Relaxed structures: P4/mmm TiAlN2(001) [rock salt (100)] on P-3m1 SrMg2N2(10-11)

9 cells of TiAlN2(001) on 3 of SrMg2N2(10-11), with [1-30] along [1-10-1]; the film is strained by +3.8% and −4.4% in the plane and +0.7% along its normal. The learned potential PET-MAD placed the film on the substrate, for up to three pairs of terminations. DFT then relaxed up to 6 Å on each side of the interface, with the rest of the substrate held and the rest of the film rigid, and the same atoms of each slab alone.

The interface (27 Al, 42 Mg, 96 N, 21 Sr and 27 Ti atoms), relaxed in r2SCAN+rVV10:
213
Lattice="-5.404 -7.0607 0 5.404 -7.0607 0 0 0 44.8" pbc="T T F"
Mg -0.004 -11.346 7.017
Mg -1.805 -4.285 7.017
Mg 1.798 -4.285 7.017
N -1.804 -10.405 7.524
N 1.799 -10.405 7.524
Sr -3.6 -8.206 7.478
Sr 0.003 -8.206 7.478
Sr 3.605 -8.206 7.478
N -0.002 -3.344 7.524
N -0.002 -13.306 7.928
N -1.803 -6.245 7.928
N 1.799 -6.245 7.928
Mg -3.606 -5.318 8.608
Mg -0.003 -5.318 8.608
Mg 3.599 -5.318 8.608
Mg -1.802 -9.897 9.603
Mg 1.8 -9.897 9.603
Mg -0.001 -2.837 9.603
N -3.603 -8.95 10.293
N -0.001 -8.95 10.293
N 3.602 -8.95 10.293
Sr 0 -13.992 10.483
Sr -1.802 -6.932 10.483
Sr 1.801 -6.932 10.483
N -3.603 -4.833 10.662
N 0 -4.833 10.662
N 3.602 -4.833 10.662
Mg -0.001 -10.938 11.301
Mg -1.802 -3.877 11.301
Mg 1.8 -3.877 11.301
Mg -3.603 -8.533 12.435
Mg 0 -8.533 12.435
Mg 3.603 -8.533 12.435
N -1.801 -7.57 13.12
N 1.801 -7.57 13.12
N 0 -0.509 13.12
Sr -3.603 -5.515 13.267
Sr 0 -5.515 13.267
Sr 3.603 -5.515 13.267
N 0 -10.52 13.414
N -1.801 -3.459 13.414
N 1.801 -3.459 13.414
Mg -1.801 -9.557 14.099
Mg 1.801 -9.557 14.099
Mg 0 -2.497 14.099
Mg -1.801 -7.154 15.234
Mg 1.801 -7.154 15.234
Mg 0 -0.094 15.234
N -3.603 -6.191 15.919
N 0 -6.191 15.919
N 3.603 -6.191 15.919
Sr 0 -11.197 16.066
Sr -1.801 -4.136 16.066
Sr 1.801 -4.136 16.066
N -1.801 -9.142 16.213
N 1.801 -9.142 16.213
N 0 -2.081 16.213
Mg -3.603 -8.178 16.898
Mg 0 -8.178 16.898
Mg 3.603 -8.178 16.898
Mg -3.603 -5.776 18.033
Mg 0 -5.776 18.033
Mg 3.603 -5.776 18.033
N 0 -11.873 18.718
N -1.801 -4.812 18.718
N 1.801 -4.812 18.718
Sr -1.801 -9.818 18.865
Sr 1.801 -9.818 18.865
Sr 0 -2.757 18.865
N -3.603 -7.763 19.012
N 0 -7.763 19.012
N 3.603 -7.763 19.012
Mg 0 -13.861 19.697
Mg -1.801 -6.8 19.697
Mg 1.801 -6.8 19.697
Mg 0.002 -11.443 20.813
Mg -1.778 -4.386 20.816
Mg 1.792 -4.41 20.871
N 1.838 -10.47 21.403
N -1.815 -10.531 21.495
Sr 0.002 -8.378 21.599
N -0.013 -3.419 21.615
Sr -3.617 -8.444 21.695
Sr 3.626 -8.397 21.653
N 0.007 -13.492 21.815
N -1.797 -6.409 21.803
N 1.809 -6.38 21.885
Mg -3.582 -5.471 22.427
Mg 3.65 -5.48 22.521
Mg -0.048 -5.453 22.558
Mg 1.806 -10.089 23.431
Mg -1.724 -10.055 23.507
Mg -0.082 -2.955 23.753
N 0.015 -9.054 24.043
N -3.541 -9.305 24.44
N -3.723 -4.882 24.369
N 3.554 -9.214 24.529
N -0.073 -5.025 24.641
N 3.77 -4.935 24.618
Sr 0.141 -13.897 24.71
Sr -1.705 -7.275 24.708
Sr 1.694 -7.347 24.697
Mg 1.842 -4.338 24.754
Mg 0.085 -10.825 25.14
Mg -2.006 -4.281 25.147
Al 3.728 -8.973 26.432
Al 1.794 -2.371 26.436
Al 0.095 -5.114 26.646
Al 3.608 -4.95 26.617
N 1.851 -4.321 26.855
N 3.68 -6.898 27.005
N 0.092 -1.972 27.014
N 0.265 -6.953 27.075
N -0.503 -10.614 27.155
N -2.364 -8.164 27.156
N -1.717 -4.687 27.152
N 2.02 -9.219 27.276
Al -0.556 -8.691 27.396
N -4.281 -5.874 27.364
Al 1.367 -11.03 27.512
Al 1.975 -7.362 27.638
Al -2.509 -6.324 27.578
Al 0.095 -0.274 27.643
Ti -0.794 -10.628 29.426
N -0.428 -8.642 29.417
Ti -2.58 -8.31 29.427
Ti -1.808 -4.292 29.401
Ti 0.408 -2.719 29.36
N 1.39 -11.008 29.497
Ti 1.775 -9.104 29.535
N 1.944 -7.058 29.534
Ti -0.081 -6.65 29.463
N -2.232 -6.296 29.514
Ti 2.223 -5.01 29.476
N 0.174 -4.696 29.548
N -1.088 -12.535 29.646
N -2.867 -10.175 29.586
N -4.655 -7.814 29.574
Ti 3.976 -7.413 29.643
Ti -4.456 -5.838 29.57
N -1.617 -2.338 29.647
Al -2.228 -6.28 31.541
Al -1.083 -12.512 31.633
Al 1.376 -10.983 31.606
N -0.742 -10.568 31.606
Al -2.869 -10.178 31.59
N 1.643 -9.028 31.626
Al -0.452 -8.64 31.558
N -2.534 -8.226 31.604
Al -4.625 -7.845 31.586
Al 1.926 -7.057 31.61
N -0.133 -6.686 31.591
N -4.339 -5.871 31.642
N 2.238 -5.095 31.617
Al 0.159 -4.694 31.58
N -1.93 -4.334 31.6
N 0.462 -2.733 31.605
Al -1.594 -2.377 31.622
N 4.05 -7.439 31.672
N -1.042 -12.548 33.721
N 1.36 -10.979 33.721
Ti -0.742 -10.586 33.721
N -2.843 -10.194 33.721
Ti 1.66 -9.017 33.721
N -0.442 -8.625 33.721
Ti -2.543 -8.233 33.721
N -4.645 -7.841 33.721
Ti 4.062 -7.448 33.721
N 1.96 -7.056 33.721
Ti -0.141 -6.664 33.721
N -2.243 -6.271 33.721
Ti -4.345 -5.879 33.721
Ti 2.26 -5.095 33.721
N 0.159 -4.702 33.721
Ti -1.943 -4.31 33.721
Ti 0.459 -2.741 33.721
N -1.643 -2.349 33.721
Al -1.038 -12.548 35.809
Al 1.364 -10.979 35.809
N -0.744 -10.586 35.808
Al -2.839 -10.194 35.809
N 1.658 -9.017 35.808
Al -0.438 -8.625 35.809
N -2.545 -8.232 35.808
Al -4.641 -7.841 35.809
N 4.06 -7.448 35.808
Al 1.964 -7.056 35.809
N -0.143 -6.663 35.808
Al -2.239 -6.271 35.809
N -4.346 -5.879 35.808
N 2.258 -5.094 35.808
Al 0.163 -4.702 35.809
N -1.945 -4.31 35.808
N 0.457 -2.741 35.808
Al -1.638 -2.349 35.809
Ti -0.747 -10.591 37.821
Ti 1.655 -9.022 37.821
Ti -2.548 -8.238 37.821
Ti 4.057 -7.453 37.821
Ti -0.146 -6.669 37.821
Ti -4.349 -5.884 37.821
Ti 2.255 -5.1 37.821
Ti -1.948 -4.315 37.821
Ti 0.454 -2.746 37.821
N -1.047 -12.553 37.872
N 1.355 -10.984 37.872
N -2.848 -10.2 37.872
N -0.446 -8.63 37.872
N -4.649 -7.846 37.872
N 1.956 -7.061 37.872
N -2.247 -6.277 37.872
N 0.154 -4.708 37.872
N -1.647 -2.354 37.872

The strained slab of P4/mmm TiAlN2(001) [rock salt (100)] alone (27 Al, 54 N and 27 Ti atoms), relaxed in r2SCAN+rVV10:
108
Lattice="-5.404 -7.0607 0 5.404 -7.0607 0 0 0 24" pbc="T T F"
N -0.701 -10.585 6.706
N 1.701 -9.016 6.706
N -2.502 -8.232 6.706
N 4.103 -7.447 6.706
N -0.101 -6.663 6.706
N -4.304 -5.878 6.706
N 2.301 -5.093 6.706
N -1.902 -4.309 6.706
N 0.5 -2.74 6.706
Al -0.994 -12.548 6.814
Al 1.408 -10.979 6.814
Al -2.795 -10.194 6.814
Al -0.394 -8.625 6.814
Al -4.597 -7.841 6.814
Al 2.008 -7.056 6.814
Al -2.195 -6.272 6.814
Al 0.207 -4.703 6.814
Al -1.594 -2.349 6.814
N -0.999 -12.547 8.878
N 1.403 -10.978 8.878
Ti -0.698 -10.586 8.878
N -2.8 -10.193 8.878
Ti 1.703 -9.017 8.878
N -0.398 -8.624 8.878
Ti -2.5 -8.232 8.878
N -4.601 -7.84 8.878
Ti 4.105 -7.448 8.878
N 2.004 -7.055 8.878
Ti -0.098 -6.663 8.878
N -2.2 -6.271 8.878
Ti -4.301 -5.879 8.878
Ti 2.304 -5.094 8.878
N 0.202 -4.702 8.878
Ti -1.899 -4.31 8.878
Ti 0.503 -2.74 8.878
N -1.599 -2.348 8.878
Al -0.998 -12.547 10.983
Al 1.404 -10.978 10.983
N -0.698 -10.586 10.998
Al -2.799 -10.193 10.983
N 1.704 -9.017 10.998
Al -0.398 -8.625 10.983
N -2.499 -8.232 10.998
Al -4.601 -7.84 10.983
N 4.105 -7.448 10.998
Al 2.004 -7.055 10.983
N -0.098 -6.663 10.998
Al -2.199 -6.271 10.983
N -4.301 -5.879 10.998
N 2.304 -5.094 10.998
Al 0.203 -4.702 10.983
N -1.899 -4.309 10.998
N 0.503 -2.741 10.998
Al -1.599 -2.348 10.983
N -0.998 -12.547 13.1
N 1.403 -10.978 13.1
Ti -0.698 -10.586 13.1
N -2.8 -10.194 13.1
Ti 1.704 -9.017 13.1
N -0.398 -8.624 13.1
Ti -2.499 -8.232 13.1
N -4.601 -7.84 13.1
Ti 4.106 -7.448 13.1
N 2.004 -7.055 13.1
Ti -0.098 -6.663 13.1
N -2.199 -6.271 13.1
Ti -4.301 -5.879 13.1
Ti 2.304 -5.094 13.1
N 0.203 -4.702 13.1
Ti -1.899 -4.309 13.1
Ti 0.503 -2.74 13.1
N -1.599 -2.348 13.1
Al -0.994 -12.547 15.188
Al 1.408 -10.978 15.188
N -0.7 -10.585 15.187
Al -2.796 -10.194 15.188
N 1.702 -9.016 15.187
Al -0.394 -8.624 15.188
N -2.501 -8.232 15.187
Al -4.597 -7.84 15.188
N 4.104 -7.447 15.187
Al 2.008 -7.055 15.188
N -0.1 -6.663 15.187
Al -2.195 -6.271 15.188
N -4.303 -5.878 15.187
N 2.302 -5.094 15.187
Al 0.207 -4.702 15.188
N -1.901 -4.309 15.187
N 0.501 -2.74 15.187
Al -1.595 -2.348 15.188
Ti -0.703 -10.591 17.2
Ti 1.699 -9.022 17.2
Ti -2.504 -8.237 17.2
Ti 4.101 -7.453 17.2
Ti -0.103 -6.668 17.2
Ti -4.306 -5.884 17.2
Ti 2.299 -5.099 17.2
Ti -1.904 -4.315 17.2
Ti 0.498 -2.746 17.2
N -1.003 -12.553 17.25
N 1.399 -10.983 17.25
N -2.804 -10.199 17.25
N -0.402 -8.63 17.25
N -4.605 -7.845 17.25
N 2 -7.061 17.25
N -2.204 -6.276 17.25
N 0.198 -4.707 17.25
N -1.603 -2.354 17.25

The interface (27 Al, 42 Mg, 96 N, 21 Sr and 27 Ti atoms), relaxed in r2SCAN+rVV10:
213
Lattice="-5.404 -7.0607 0 5.404 -7.0607 0 0 0 44.8" pbc="T T F"
Mg -0.004 -11.346 6.978
Mg -1.805 -4.285 6.978
Mg 1.798 -4.285 6.978
Sr -3.6 -8.206 7.44
Sr 0.003 -8.206 7.44
Sr 3.605 -8.206 7.44
N -1.804 -10.405 7.485
N 1.799 -10.405 7.485
N -0.002 -3.344 7.485
N -0.002 -13.306 7.889
N -1.803 -6.245 7.889
N 1.799 -6.245 7.889
Mg -3.606 -5.318 8.57
Mg -0.003 -5.318 8.57
Mg 3.599 -5.318 8.57
Mg -1.802 -9.897 9.565
Mg 1.8 -9.897 9.565
Mg -0.001 -2.837 9.565
N -3.603 -8.95 10.255
N -0.001 -8.95 10.255
N 3.602 -8.95 10.255
Sr 0 -13.992 10.445
Sr -1.802 -6.932 10.445
Sr 1.801 -6.932 10.445
N -3.603 -4.833 10.624
N 0 -4.833 10.624
N 3.602 -4.833 10.624
Mg -0.001 -10.938 11.263
Mg -1.802 -3.877 11.263
Mg 1.8 -3.877 11.263
Mg -3.603 -8.533 12.397
Mg 0 -8.533 12.397
Mg 3.603 -8.533 12.397
N -1.801 -7.57 13.082
N 1.801 -7.57 13.082
N 0 -0.509 13.082
Sr -3.603 -5.515 13.229
Sr 0 -5.515 13.229
Sr 3.603 -5.515 13.229
N 0 -10.52 13.376
N -1.801 -3.459 13.376
N 1.801 -3.459 13.376
Mg -1.801 -9.557 14.06
Mg 1.801 -9.557 14.06
Mg 0 -2.497 14.06
Mg -1.801 -7.154 15.195
Mg 1.801 -7.154 15.195
Mg 0 -0.094 15.195
N -3.603 -6.191 15.88
N 0 -6.191 15.88
N 3.603 -6.191 15.88
Sr 0 -11.197 16.027
Sr -1.801 -4.136 16.027
Sr 1.801 -4.136 16.027
N -1.801 -9.142 16.174
N 1.801 -9.142 16.174
N 0 -2.081 16.174
Mg -3.603 -8.178 16.859
Mg 0 -8.178 16.859
Mg 3.603 -8.178 16.859
Mg -3.603 -5.776 17.994
Mg 0 -5.776 17.994
Mg 3.603 -5.776 17.994
N 0 -11.873 18.679
N -1.801 -4.812 18.679
N 1.801 -4.812 18.679
Sr -1.801 -9.818 18.826
Sr 1.801 -9.818 18.826
Sr 0 -2.757 18.826
N -3.603 -7.763 18.973
N 0 -7.763 18.973
N 3.603 -7.763 18.973
Mg 0 -13.861 19.658
Mg -1.801 -6.8 19.658
Mg 1.801 -6.8 19.658
Mg 0.022 -11.447 20.776
Mg -1.793 -4.403 20.802
Mg 1.768 -4.396 20.809
N -1.798 -10.542 21.361
N 1.835 -10.467 21.472
Sr -3.63 -8.419 21.63
Sr 0.001 -8.377 21.587
Sr 3.622 -8.443 21.585
N -0.04 -3.423 21.55
N 0.014 -13.486 21.77
N -1.803 -6.386 21.797
N 1.784 -6.417 21.818
Mg 3.618 -5.497 22.392
Mg -3.589 -5.442 22.467
Mg -0.038 -5.425 22.544
Mg -1.774 -10.101 23.349
Mg 1.774 -10.07 23.563
Mg 0.028 -2.961 23.718
N -3.507 -9.234 24.138
N -0.02 -9.065 24.104
N 3.711 -5.016 24.413
Sr 1.706 -7.16 24.534
N -3.71 -4.884 24.497
Sr 0.012 -13.937 24.59
Sr -1.875 -7.417 24.638
N 3.628 -9.238 24.709
N 0.065 -4.953 24.652
Mg 1.958 -4.185 24.961
Mg -0.141 -10.913 25.097
Mg -1.862 -4.325 25.069
Ti 3.728 -9.22 26.717
Ti 0.175 -4.667 27.081
N -1.918 -4.191 27.237
Ti -1.129 -12.449 27.336
Ti 1.433 -10.943 27.326
N -0.697 -10.525 27.258
Ti -2.817 -10.059 27.35
N 1.705 -8.932 27.331
N 2.251 -5.005 27.268
N 0.448 -2.673 27.329
Ti -0.387 -8.572 27.37
N -2.513 -8.122 27.357
Ti -4.589 -7.812 27.449
N 4.096 -7.384 27.364
N -0.13 -6.599 27.385
N -4.337 -5.832 27.421
Ti 1.954 -6.973 27.458
Ti -2.269 -6.17 27.454
Al 0.377 -2.687 29.348
N -1.028 -12.469 29.413
N 1.382 -10.898 29.417
Al -0.709 -10.519 29.406
N -2.806 -10.131 29.412
Al 1.774 -8.979 29.39
N -0.43 -8.562 29.417
Al -2.511 -8.177 29.444
Al 4.087 -7.409 29.384
Al -0.132 -6.572 29.417
Al -4.361 -5.789 29.43
Al 2.229 -4.986 29.413
N 0.174 -4.626 29.404
Al -1.883 -4.188 29.351
N -1.625 -2.277 29.449
N -4.627 -7.781 29.455
N 1.984 -6.977 29.453
N -2.206 -6.184 29.45
Ti -1.034 -12.471 31.522
Ti 1.387 -10.903 31.519
N -0.72 -10.517 31.529
Ti -2.827 -10.121 31.515
N 1.688 -8.945 31.539
Ti -0.411 -8.56 31.515
N -2.52 -8.156 31.529
Ti -4.63 -7.78 31.527
N 4.082 -7.375 31.538
Ti 1.985 -6.988 31.523
N -0.122 -6.59 31.53
Ti -2.22 -6.189 31.526
N -4.329 -5.809 31.527
N 2.27 -5.022 31.533
Ti 0.166 -4.62 31.539
N -1.923 -4.235 31.545
N 0.475 -2.67 31.543
Ti -1.619 -2.28 31.553
N -1.023 -12.475 33.635
N 1.379 -10.906 33.635
Al -0.723 -10.514 33.635
N -2.824 -10.121 33.635
Al 1.679 -8.945 33.635
N -0.423 -8.553 33.635
Al -2.524 -8.16 33.635
N -4.626 -7.768 33.635
Al 4.081 -7.376 33.635
N 1.979 -6.983 33.635
Al -0.122 -6.591 33.635
N -2.224 -6.199 33.635
Al -4.325 -5.807 33.635
Al 2.279 -5.022 33.635
N 0.178 -4.63 33.635
Al -1.924 -4.238 33.635
Al 0.478 -2.669 33.635
N -1.623 -2.276 33.635
Ti -1.024 -12.476 35.727
Ti 1.378 -10.906 35.727
N -0.724 -10.514 35.724
Ti -2.825 -10.122 35.727
N 1.678 -8.945 35.724
Ti -0.424 -8.553 35.727
N -2.525 -8.161 35.724
Ti -4.627 -7.768 35.727
N 4.08 -7.376 35.724
Ti 1.978 -6.984 35.727
N -0.123 -6.592 35.724
Ti -2.225 -6.199 35.727
N -4.326 -5.807 35.724
N 2.279 -5.023 35.724
Ti 0.177 -4.63 35.727
N -1.924 -4.238 35.724
N 0.477 -2.669 35.724
Ti -1.624 -2.277 35.727
Al -0.725 -10.511 37.809
Al 1.677 -8.942 37.809
Al -2.526 -8.158 37.809
Al 4.079 -7.373 37.809
Al -0.124 -6.588 37.809
Al -4.327 -5.804 37.809
Al 2.277 -5.02 37.809
Al -1.926 -4.235 37.809
Al 0.476 -2.666 37.809
N -1.029 -12.475 37.898
N 1.373 -10.906 37.898
N -2.83 -10.121 37.898
N -0.429 -8.553 37.898
N -4.632 -7.768 37.898
N 1.973 -6.983 37.898
N -2.23 -6.199 37.898
N 0.172 -4.63 37.898
N -1.63 -2.276 37.898

The strained slab of P4/mmm TiAlN2(001) [rock salt (100)] alone (27 Al, 54 N and 27 Ti atoms), relaxed in r2SCAN+rVV10:
108
Lattice="-5.404 -7.0607 0 5.404 -7.0607 0 0 0 24" pbc="T T F"
Ti -1.022 -12.499 6.741
Ti 1.38 -10.93 6.741
N -0.721 -10.538 6.695
Ti -2.823 -10.145 6.741
N 1.68 -8.969 6.695
Ti -0.421 -8.576 6.741
N -2.523 -8.184 6.694
Ti -4.624 -7.792 6.741
N 4.082 -7.399 6.695
Ti 1.98 -7.007 6.741
N -0.121 -6.615 6.694
Ti -2.222 -6.223 6.741
N -4.324 -5.83 6.695
N 2.281 -5.046 6.694
Ti 0.179 -4.654 6.741
N -1.922 -4.261 6.694
N 0.48 -2.692 6.695
Ti -1.622 -2.3 6.741
N -1.022 -12.499 8.782
N 1.38 -10.93 8.782
Al -0.721 -10.538 8.788
N -2.823 -10.146 8.782
Al 1.681 -8.969 8.788
N -0.421 -8.576 8.782
Al -2.522 -8.184 8.788
N -4.625 -7.792 8.782
Al 4.082 -7.4 8.788
N 1.98 -7.008 8.782
Al -0.121 -6.615 8.788
N -2.223 -6.223 8.782
Al -4.324 -5.831 8.788
Al 2.281 -5.046 8.788
N 0.179 -4.654 8.782
Al -1.922 -4.261 8.788
Al 0.48 -2.693 8.788
N -1.622 -2.3 8.782
Ti -1.022 -12.499 10.89
Ti 1.38 -10.93 10.89
N -0.722 -10.538 10.884
Ti -2.824 -10.146 10.89
N 1.68 -8.969 10.884
Ti -0.422 -8.576 10.89
N -2.523 -8.184 10.884
Ti -4.625 -7.792 10.89
N 4.082 -7.4 10.884
Ti 1.98 -7.008 10.89
N -0.121 -6.615 10.884
Ti -2.223 -6.223 10.89
N -4.324 -5.831 10.884
N 2.28 -5.046 10.884
Ti 0.179 -4.654 10.89
N -1.923 -4.262 10.884
N 0.479 -2.693 10.884
Ti -1.623 -2.3 10.89
N -1.022 -12.499 12.991
N 1.379 -10.93 12.991
Al -0.722 -10.538 12.991
N -2.824 -10.146 12.991
Al 1.68 -8.969 12.991
N -0.422 -8.577 12.991
Al -2.523 -8.184 12.991
N -4.625 -7.792 12.991
Al 4.082 -7.4 12.991
N 1.98 -7.008 12.991
Al -0.122 -6.615 12.991
N -2.223 -6.223 12.991
Al -4.325 -5.831 12.991
Al 2.28 -5.046 12.991
N 0.179 -4.654 12.991
Al -1.923 -4.262 12.991
Al 0.479 -2.693 12.991
N -1.623 -2.3 12.991
Ti -1.023 -12.5 15.083
Ti 1.379 -10.931 15.083
N -0.723 -10.539 15.079
Ti -2.824 -10.146 15.083
N 1.679 -8.97 15.079
Ti -0.423 -8.577 15.083
N -2.524 -8.185 15.079
Ti -4.626 -7.792 15.083
N 4.081 -7.401 15.079
Ti 1.979 -7.008 15.083
N -0.122 -6.616 15.079
Ti -2.224 -6.223 15.083
N -4.325 -5.832 15.079
N 2.28 -5.047 15.079
Ti 0.178 -4.654 15.083
N -1.924 -4.262 15.079
N 0.478 -2.693 15.079
Ti -1.624 -2.301 15.083
Al -0.724 -10.535 17.164
Al 1.678 -8.966 17.164
Al -2.525 -8.182 17.164
Al 4.08 -7.397 17.164
Al -0.123 -6.613 17.164
Al -4.327 -5.828 17.164
Al 2.278 -5.044 17.164
Al -1.925 -4.259 17.164
Al 0.477 -2.69 17.164
N -1.028 -12.499 17.253
N 1.373 -10.93 17.253
N -2.83 -10.146 17.253
N -0.428 -8.577 17.253
N -4.631 -7.792 17.253
N 1.974 -7.008 17.253
N -2.229 -6.223 17.253
N 0.172 -4.654 17.253
N -1.629 -2.3 17.253
